Relaxed structures from a DFT study of W(NtBu)2(NMe2)2 adsorbed on hydroxylated hexagonal La2O3(0001), with 10.0 OH per nm²

They can include metastable forms and reference structures, such as a clean host or a free molecule. Learned potentials proposed many of the starting structures, and made any amorphous part.

A slab (C12H42La36N4O60W), relaxed in r2SCAN+rVV10 with the first 45 atoms held:
155
Lattice="11.7859 0 0 -5.893 10.2069 0 0 0 36" pbc="T T F"
O 1.963 1.134 5
O 5.891 1.134 5
O 9.82 1.134 5
O -0.001 4.536 5
O 3.927 4.536 5
O 7.856 4.536 5
O -1.966 7.938 5
O 1.963 7.938 5
O 5.891 7.938 5
La -0.001 2.267 5.603
La 3.928 2.267 5.603
La 7.856 2.267 5.603
La -1.965 5.67 5.603
La 1.963 5.67 5.603
La 5.892 5.67 5.603
La -3.93 9.072 5.603
La -0.001 9.072 5.603
La 3.928 9.072 5.603
O 3.926 0 7.106
O 7.855 0 7.106
O 11.784 0 7.106
O 1.962 3.402 7.106
O 5.891 3.402 7.106
O 9.82 3.402 7.106
O -0.002 6.805 7.106
O 3.926 6.805 7.106
O 7.855 6.805 7.106
La 1.96 1.131 8.585
La 5.888 1.131 8.585
La 9.817 1.131 8.585
La -0.005 4.533 8.585
La 3.924 4.533 8.585
La 7.853 4.533 8.585
La -1.969 7.936 8.585
La 1.96 7.936 8.585
La 5.888 7.936 8.585
O -0.004 2.265 9.241
O 3.924 2.265 9.241
O 7.853 2.265 9.241
O -1.968 5.668 9.241
O 1.96 5.668 9.241
O 5.889 5.668 9.241
O -3.933 9.07 9.241
O -0.004 9.07 9.241
O 3.924 9.07 9.241
O 5.888 7.923 10.948
O 5.871 1.059 11.034
O 9.875 1.192 11.022
O 1.905 1.164 11.05
O 3.962 4.554 11.092
O 7.777 4.56 11.066
O -1.918 7.888 11.096
O 1.928 7.913 11.126
O 0.033 4.558 11.359
La -0.015 9.072 11.645
La 3.892 2.227 11.727
La 7.858 2.235 11.672
La -2.065 5.637 11.728
La 5.884 5.765 11.718
La -3.967 9.068 11.737
La 4.001 9.126 11.717
La -0.013 2.206 11.82
La 2.088 5.668 11.793
O 6.011 9.927 13.108
O 5.87 2.817 13.223
O 7.711 7.009 13.2
O 9.273 3.276 13.302
O 4.015 7.32 13.251
O 3.711 0.148 13.432
O 8.093 0.299 13.405
O 2.57 3.151 13.515
H 5.831 3.693 13.695
O 0.082 8.664 14.006
O -1.627 5.915 14.075
O 1.811 5.8 14.192
O 5.779 5.187 14.294
O -0.074 2.325 14.402
La 5.956 0.769 14.65
La 8.063 4.755 14.735
La 5.875 7.73 14.676
La 1.892 1.189 14.775
La 9.613 1.445 14.887
La 2.149 8.006 14.866
La 0.002 4.606 14.995
La -1.931 8.003 14.984
La 3.701 4.537 15.135
O 7.38 2.527 15.624
O -4.093 9.141 15.552
O 4.46 9.478 15.671
O 3.743 2.236 16.212
O 3.909 6.776 16.158
O -1.968 3.725 16.294
O -3.753 6.576 16.325
O 0.063 6.861 16.304
O 1.791 10.017 16.304
H 4.069 1.315 16.41
H -4.086 8.991 16.502
H 4.042 9.317 16.525
O -1.278 9.963 16.468
H 7.541 2.358 16.558
O 1.754 3.986 16.771
H 4.006 6.72 17.111
H 1.274 9.987 17.115
H 5.811 3.093 17.231
H -2.103 3.821 17.241
H 0.027 7.082 17.24
H 11.193 0.945 17.277
H -0.083 2.652 17.303
H 1.543 4.734 17.344
H 8.046 6.452 17.277
H 6.261 4.802 17.402
H -1.271 10.12 17.421
N 1.456 1.253 17.644
C 0.071 1.681 17.76
C 5.688 3.972 17.855
N 4.283 4.308 17.957
H -5.134 9.494 17.989
H -3.373 9.729 18.222
W 2.933 2.683 18.251
C -4.354 10.187 18.351
H 4.867 6.234 18.61
H -0.253 1.747 18.813
H 6.148 3.762 18.838
H 3.14 5.843 18.844
C 4.152 5.431 18.865
N 4.085 1.54 18.998
H 0.228 9.914 18.968
H 6.731 1.361 19.176
H 1.367 0.092 19.433
H -0.572 3.997 19.394
H 0.366 5.5 19.413
N 2.033 3.401 19.585
C 6.203 0.543 19.67
H 4.372 5.158 19.909
H -1.953 9.215 19.946
C 0.013 4.666 20.028
C 4.806 0.999 20.12
H 6.8 0.206 20.521
C 1.209 3.916 20.636
C -1.836 9.998 20.699
H 5.494 2.93 20.833
H -0.636 5.069 20.81
H 0.141 2.04 20.894
H 3.066 0.088 21.043
H 2.305 5.769 20.976
C 4.94 2.068 21.211
H 3.949 2.408 21.511
C 0.709 2.748 21.499
C 2 4.883 21.531
H -1.281 9.581 21.543
H 1.555 2.217 21.94
H 2.894 4.399 21.925
H 5.462 1.671 22.085
H 0.068 3.113 22.305
H 1.378 5.201 22.37

A slab (C12H42La36N4O60W), relaxed in r2SCAN+rVV10 with the first 45 atoms held:
155
Lattice="11.7859 0 0 -5.893 10.2069 0 0 0 36" pbc="T T F"
O 1.963 1.134 5
O 5.891 1.134 5
O 9.82 1.134 5
O -0.001 4.536 5
O 3.927 4.536 5
O 7.856 4.536 5
O -1.966 7.938 5
O 1.963 7.938 5
O 5.891 7.938 5
La -0.001 2.267 5.603
La 3.928 2.267 5.603
La 7.856 2.267 5.603
La -1.965 5.67 5.603
La 1.963 5.67 5.603
La 5.892 5.67 5.603
La -3.93 9.072 5.603
La -0.001 9.072 5.603
La 3.928 9.072 5.603
O 3.926 0 7.106
O 7.855 0 7.106
O 11.784 0 7.106
O 1.962 3.402 7.106
O 5.891 3.402 7.106
O 9.82 3.402 7.106
O -0.002 6.805 7.106
O 3.926 6.805 7.106
O 7.855 6.805 7.106
La 1.96 1.131 8.585
La 5.888 1.131 8.585
La 9.817 1.131 8.585
La -0.005 4.533 8.585
La 3.924 4.533 8.585
La 7.853 4.533 8.585
La -1.969 7.936 8.585
La 1.96 7.936 8.585
La 5.888 7.936 8.585
O -0.004 2.265 9.241
O 3.924 2.265 9.241
O 7.853 2.265 9.241
O -1.968 5.668 9.241
O 1.96 5.668 9.241
O 5.889 5.668 9.241
O -3.933 9.07 9.241
O -0.004 9.07 9.241
O 3.924 9.07 9.241
O 5.894 1.045 11.014
O 1.892 1.173 11.037
O 9.881 1.162 11.039
O 5.889 7.931 10.956
O 3.998 4.576 11.081
O 7.797 4.572 11.099
O -1.941 7.904 11.142
O 1.902 7.891 11.12
O 0.003 4.561 11.284
La 3.916 2.223 11.681
La 7.87 2.218 11.674
La -2.05 5.636 11.744
La 2.065 5.644 11.744
La 5.89 5.786 11.735
La -4.004 9.11 11.749
La -0.009 9.076 11.674
La 3.959 9.082 11.744
La -0.001 2.233 11.803
O 5.91 2.778 13.198
O 5.768 9.851 13.202
O 9.309 3.217 13.303
O 2.578 3.264 13.344
O 4.028 7.156 13.291
O -4.045 7.304 13.346
O 8.102 0.186 13.42
O 3.666 0.25 13.384
H 5.908 3.65 13.673
O -1.728 5.825 14.124
O 1.685 5.89 14.122
O -0.015 8.688 14.059
O 5.952 5.186 14.225
O 0.105 2.315 14.319
La 5.901 0.809 14.728
La 9.834 1.325 14.724
La 3.732 4.719 14.81
La 5.847 7.841 14.758
La 2.183 1.403 14.884
La 8.112 4.598 14.855
La -2.117 8.007 14.878
La 2.036 7.996 14.947
La 0.02 4.589 15.058
O 7.632 2.245 15.701
O 4.406 2.525 15.706
O 4.022 9.349 15.765
O -4.456 9.487 15.838
O -1.789 3.569 16.318
O 3.883 6.573 16.283
O 7.926 6.634 16.255
O -0.045 6.902 16.283
O -1.692 9.98 16.27
O 1.891 3.607 16.363
H 4.352 2.305 16.642
H 7.529 2.224 16.672
H -3.973 9.342 16.659
H 3.741 9.591 16.684
H 0.32 9.106 16.949
O 1.183 9.551 16.98
H 9.755 3.327 17.212
H 7.884 6.665 17.214
H -0.108 6.824 17.239
H 3.935 6.925 17.173
H -1.355 9.998 17.2
H 2.127 3.666 17.292
H 6.06 4.193 17.327
H 8.471 4.414 18.134
H 11.208 0.591 18.365
H 9.982 1.869 18.445
C 5.796 4.172 18.387
H 4.655 8.486 18.374
N 3.323 10.123 18.383
H 4.818 3.693 18.478
N 7.042 2.1 18.61
H 2.937 8.066 18.602
H 5.702 5.203 18.74
C 10.233 0.868 18.795
H -1.751 8.084 18.841
C 3.711 8.803 18.847
N -0.663 9.899 18.832
W 7.225 0.343 18.86
H 0.012 7.907 18.935
H 4.26 1.535 19.062
H 3.215 0.114 19.249
C 6.852 3.415 19.204
C 8.169 4.199 19.161
C -0.832 8.524 19.261
C 4.218 0.519 19.46
H 8.964 3.64 19.659
H 8.05 5.156 19.677
H 10.354 0.921 19.89
H 3.864 8.777 19.938
H -0.887 8.435 20.358
N 7.417 0.043 20.587
H 4.324 0.579 20.555
H 5.475 2.729 20.733
C 6.399 3.302 20.659
H 6.232 4.295 21.083
H 7.162 2.791 21.247
H 2.718 8.041 21.626
H 0.96 7.873 21.731
H 9.694 0.074 22.027
C 1.663 9.912 21.974
C 1.825 8.395 22.143
H 8.711 1.495 22.408
H -0.468 9.842 22.382
C 8.794 0.415 22.542
H 6.15 1.23 22.633
C 6.31 0.158 22.749
H 1.915 8.137 23.201
H 8.901 0.202 23.608
H 0.533 10.142 23.812

A slab (C12H42La36N4O60W), relaxed in r2SCAN+rVV10 with the first 45 atoms held:
155
Lattice="11.7859 0 0 -5.893 10.2069 0 0 0 36" pbc="T T F"
O 1.963 1.134 5
O 5.891 1.134 5
O 9.82 1.134 5
O -0.001 4.536 5
O 3.927 4.536 5
O 7.856 4.536 5
O -1.966 7.938 5
O 1.963 7.938 5
O 5.891 7.938 5
La -0.001 2.267 5.603
La 3.928 2.267 5.603
La 7.856 2.267 5.603
La -1.965 5.67 5.603
La 1.963 5.67 5.603
La 5.892 5.67 5.603
La -3.93 9.072 5.603
La -0.001 9.072 5.603
La 3.928 9.072 5.603
O 3.926 0 7.106
O 7.855 0 7.106
O 11.784 0 7.106
O 1.962 3.402 7.106
O 5.891 3.402 7.106
O 9.82 3.402 7.106
O -0.002 6.805 7.106
O 3.926 6.805 7.106
O 7.855 6.805 7.106
La 1.96 1.131 8.585
La 5.888 1.131 8.585
La 9.817 1.131 8.585
La -0.005 4.533 8.585
La 3.924 4.533 8.585
La 7.853 4.533 8.585
La -1.969 7.936 8.585
La 1.96 7.936 8.585
La 5.888 7.936 8.585
O -0.004 2.265 9.241
O 3.924 2.265 9.241
O 7.853 2.265 9.241
O -1.968 5.668 9.241
O 1.96 5.668 9.241
O 5.889 5.668 9.241
O -3.933 9.07 9.241
O -0.004 9.07 9.241
O 3.924 9.07 9.241
O 5.881 1.056 11.014
O 1.893 1.153 11.037
O 9.888 1.186 11.042
O 5.887 7.927 10.956
O 3.975 4.562 11.108
O 7.78 4.569 11.079
O -1.918 7.887 11.124
O 1.934 7.91 11.123
O 0 4.555 11.276
La 3.9 2.212 11.688
La 7.856 2.225 11.689
La -2.066 5.634 11.741
La 2.048 5.651 11.744
La 5.887 5.778 11.735
La -3.972 9.073 11.75
La -0.001 9.08 11.656
La 3.989 9.116 11.739
La 0.006 2.235 11.81
O 5.852 2.788 13.214
O 5.979 9.848 13.208
O 2.465 3.17 13.341
O 9.207 3.273 13.348
O -4.056 7.122 13.297
O 4.038 7.274 13.294
O 3.628 0.153 13.424
O 8.148 0.256 13.402
H 5.881 3.656 13.693
O 0.045 8.698 13.993
O 1.737 5.82 14.115
O -1.667 5.875 14.102
O 5.851 5.194 14.264
O -0.081 2.312 14.362
La 5.868 7.821 14.717
La 5.888 0.794 14.78
La 1.96 1.289 14.764
La 8.074 4.751 14.814
La 9.63 1.419 14.856
La 3.676 4.58 14.871
La -1.986 8.025 14.903
La 2.097 8.003 14.882
La 0.002 4.61 15.084
O 4.133 2.241 15.711
O 7.408 2.521 15.728
O -4.106 9.322 15.813
O 4.332 9.45 15.808
O 3.889 6.629 16.218
O 0.07 6.874 16.248
O -1.896 3.642 16.386
O 1.85 3.666 16.387
O -3.816 6.678 16.372
O 1.654 9.899 16.418
H -4.047 8.692 16.543
H 7.587 2.301 16.648
H 3.806 9.397 16.616
O -1.159 9.664 16.572
H 4.049 2.258 16.679
H 0.903 9.713 17
H -1.883 10.112 17.022
H -0.046 7.309 17.098
H 3.924 6.819 17.158
H -2.052 3.651 17.333
H 5.663 3.818 17.316
H -3.718 6.471 17.306
H 0.347 0.35 17.39
H 1.888 3.766 17.35
H 0.359 2.095 17.746
H 6.168 1.535 18.041
H 4.216 4.638 17.959
C 0.45 1.101 18.184
C 5.037 3.965 18.209
H 1.904 6.229 18.151
H -0.27 4.998 18.283
H -4.059 9.077 18.535
N 4.519 2.688 18.675
N 1.735 0.948 18.858
H -0.382 0.95 18.889
C 5.59 1.74 18.949
H 5.658 4.453 18.975
C 1.911 6.319 19.24
H 5.189 0.782 19.285
C -0.245 5.046 19.373
C -3.979 9.8 19.356
N 1.889 3.919 19.451
H 1.403 7.248 19.512
W 2.801 2.415 19.627
H 2.945 6.375 19.592
H 6.272 2.121 19.724
H -0.798 5.935 19.686
H -0.741 4.161 19.781
H -2.999 9.677 19.818
C 1.203 5.116 19.874
H -4.746 9.547 20.103
N 3.186 1.978 21.287
C 1.226 5.223 21.399
H 0.728 6.139 21.726
H 0.714 4.368 21.843
H 2.255 5.233 21.762
H 5.008 0.314 22.269
H 5.394 2.806 22.527
H -2.497 9.843 22.55
C 3.482 1.799 22.678
C 4.1 0.407 22.867
H 4.05 3.868 22.977
C 4.48 2.875 23.12
H 1.465 1.171 23.16
H 1.757 2.903 23.385
C 2.193 1.91 23.5
H 4.354 0.236 23.916
H 4.736 2.753 24.175
H 2.397 1.738 24.559

A slab (C12H42La36N4O60W), relaxed in r2SCAN+rVV10 with the first 45 atoms held:
155
Lattice="11.7859 0 0 -5.893 10.2069 0 0 0 36" pbc="T T F"
O 1.963 1.134 5
O 5.891 1.134 5
O 9.82 1.134 5
O -0.001 4.536 5
O 3.927 4.536 5
O 7.856 4.536 5
O -1.966 7.938 5
O 1.963 7.938 5
O 5.891 7.938 5
La -0.001 2.267 5.603
La 3.928 2.267 5.603
La 7.856 2.267 5.603
La -1.965 5.67 5.603
La 1.963 5.67 5.603
La 5.892 5.67 5.603
La -3.93 9.072 5.603
La -0.001 9.072 5.603
La 3.928 9.072 5.603
O 3.926 0 7.106
O 7.855 0 7.106
O 11.784 0 7.106
O 1.962 3.402 7.106
O 5.891 3.402 7.106
O 9.82 3.402 7.106
O -0.002 6.805 7.106
O 3.926 6.805 7.106
O 7.855 6.805 7.106
La 1.96 1.131 8.585
La 5.888 1.131 8.585
La 9.817 1.131 8.585
La -0.005 4.533 8.585
La 3.924 4.533 8.585
La 7.853 4.533 8.585
La -1.969 7.936 8.585
La 1.96 7.936 8.585
La 5.888 7.936 8.585
O -0.004 2.265 9.241
O 3.924 2.265 9.241
O 7.853 2.265 9.241
O -1.968 5.668 9.241
O 1.96 5.668 9.241
O 5.889 5.668 9.241
O -3.933 9.07 9.241
O -0.004 9.07 9.241
O 3.924 9.07 9.241
O 5.881 1.056 11.014
O 1.893 1.153 11.038
O 9.888 1.187 11.042
O 5.888 7.927 10.956
O 3.975 4.562 11.108
O 7.78 4.569 11.08
O -1.918 7.888 11.124
O 1.934 7.91 11.124
O 0 4.555 11.276
La 3.901 2.212 11.688
La 7.856 2.225 11.689
La -2.065 5.634 11.741
La 2.049 5.651 11.743
La 5.887 5.778 11.735
La -3.972 9.074 11.75
La 0 9.08 11.656
La 3.99 9.116 11.739
La 0.006 2.236 11.809
O 5.853 2.788 13.214
O 5.979 9.848 13.208
O 2.466 3.172 13.341
O 9.208 3.273 13.348
O -4.055 7.124 13.298
O 4.039 7.273 13.294
O 3.629 0.154 13.425
O 8.149 0.254 13.402
H 5.882 3.656 13.693
O 0.044 8.699 13.994
O 1.737 5.821 14.115
O -1.668 5.875 14.102
O 5.853 5.195 14.264
O -0.079 2.313 14.362
La 5.869 7.822 14.717
La 5.889 0.794 14.779
La 1.962 1.291 14.765
La 8.075 4.751 14.814
La 9.633 1.419 14.855
La 3.677 4.582 14.869
La -1.987 8.025 14.905
La 2.098 8.004 14.881
La 0.003 4.611 15.084
O 4.135 2.244 15.711
O 7.411 2.519 15.728
O -4.105 9.325 15.814
O 4.334 9.451 15.809
O 3.89 6.63 16.217
O 0.069 6.875 16.248
O -1.894 3.642 16.387
O 1.852 3.671 16.387
O -3.819 6.679 16.372
O 1.653 9.898 16.418
H -4.047 8.697 16.546
H 7.589 2.296 16.648
H 3.809 9.397 16.619
O -1.16 9.665 16.573
H 4.054 2.261 16.679
H 0.901 9.711 16.999
H -1.883 10.114 17.023
H -0.047 7.308 17.099
H 3.921 6.821 17.158
H -2.055 3.647 17.333
H 1.894 3.773 17.349
H 5.677 3.817 17.316
H -3.724 6.475 17.306
H 0.344 0.365 17.39
H 0.365 2.111 17.746
H 6.174 1.53 18.042
H 4.23 4.64 17.956
H 1.894 6.231 18.136
C 0.451 1.117 18.184
C 5.048 3.965 18.207
H -0.271 4.987 18.298
H -4.072 9.087 18.535
N 4.527 2.69 18.672
H -0.381 0.97 18.89
N 1.737 0.959 18.856
C 5.595 1.739 18.949
H 5.669 4.452 18.974
C 1.913 6.328 19.224
H 5.191 0.783 19.287
C -0.236 5.046 19.388
C -3.984 9.809 19.355
N 1.902 3.929 19.452
H 1.405 7.257 19.496
W 2.809 2.422 19.624
H 2.95 6.389 19.564
H 6.277 2.12 19.724
H -0.79 5.936 19.697
H -0.725 4.164 19.809
H -3.002 9.681 19.811
C 1.216 5.126 19.874
H -4.749 9.562 20.105
N 3.194 1.979 21.283
C 1.255 5.246 21.397
H 2.289 5.275 21.747
H 0.749 6.158 21.722
H 0.762 4.388 21.855
H 5.131 0.455 22.278
H -2.318 9.847 22.506
H 5.301 2.965 22.586
C 3.477 1.8 22.677
C 4.204 0.461 22.855
H 3.865 3.901 23.029
H 1.511 0.995 23.1
C 4.373 2.945 23.16
H 1.648 2.742 23.355
C 2.165 1.788 23.468
H 4.447 0.29 23.907
H 4.618 2.822 24.218
H 2.358 1.618 24.53

The free adsorbate (C12H30N4W), relaxed in r2SCAN+rVV10:
47
C12H30N4W
W -0.02 -0.455 -0.616
C 0.454 -2.717 2.787
C 0.325 -1.23 2.435
C 1.581 -0.478 2.889
C -0.915 -0.64 3.114
N 0.191 -1.109 1.01
H 1.327 -3.148 2.295
H -0.432 -3.261 2.455
H 0.56 -2.85 3.865
H 1.498 0.58 2.633
H 1.717 -0.568 3.97
H 2.464 -0.882 2.391
H -1.813 -1.158 2.772
H -1.013 0.417 2.865
H -0.845 -0.741 4.2
C 1.057 3.344 -0.734
C -0.301 2.693 -0.445
C -0.668 2.883 1.029
C -1.381 3.322 -1.335
N -0.216 1.295 -0.757
H 1.831 2.886 -0.116
H 1.328 3.206 -1.781
H 1.024 4.414 -0.52
H -1.626 2.404 1.243
H 0.092 2.428 1.666
H -0.744 3.944 1.277
H -1.132 3.179 -2.388
H -1.466 4.393 -1.139
H -2.348 2.854 -1.142
C 2.056 -0.211 -2.792
N 1.593 -0.94 -1.627
C 2.466 -2.054 -1.311
H 2.07 -0.855 -3.682
H 1.407 0.64 -2.995
H 3.079 0.161 -2.637
H 2.494 -2.782 -2.134
H 2.124 -2.564 -0.412
H 3.495 -1.706 -1.146
C -2.104 -2.596 -1.02
N -1.644 -1.265 -1.369
C -2.534 -0.619 -2.314
H -1.442 -3.05 -0.285
H -2.138 -3.247 -1.904
H -3.118 -2.559 -0.598
H -2.19 0.389 -2.534
H -3.554 -0.56 -1.909
H -2.588 -1.183 -3.255
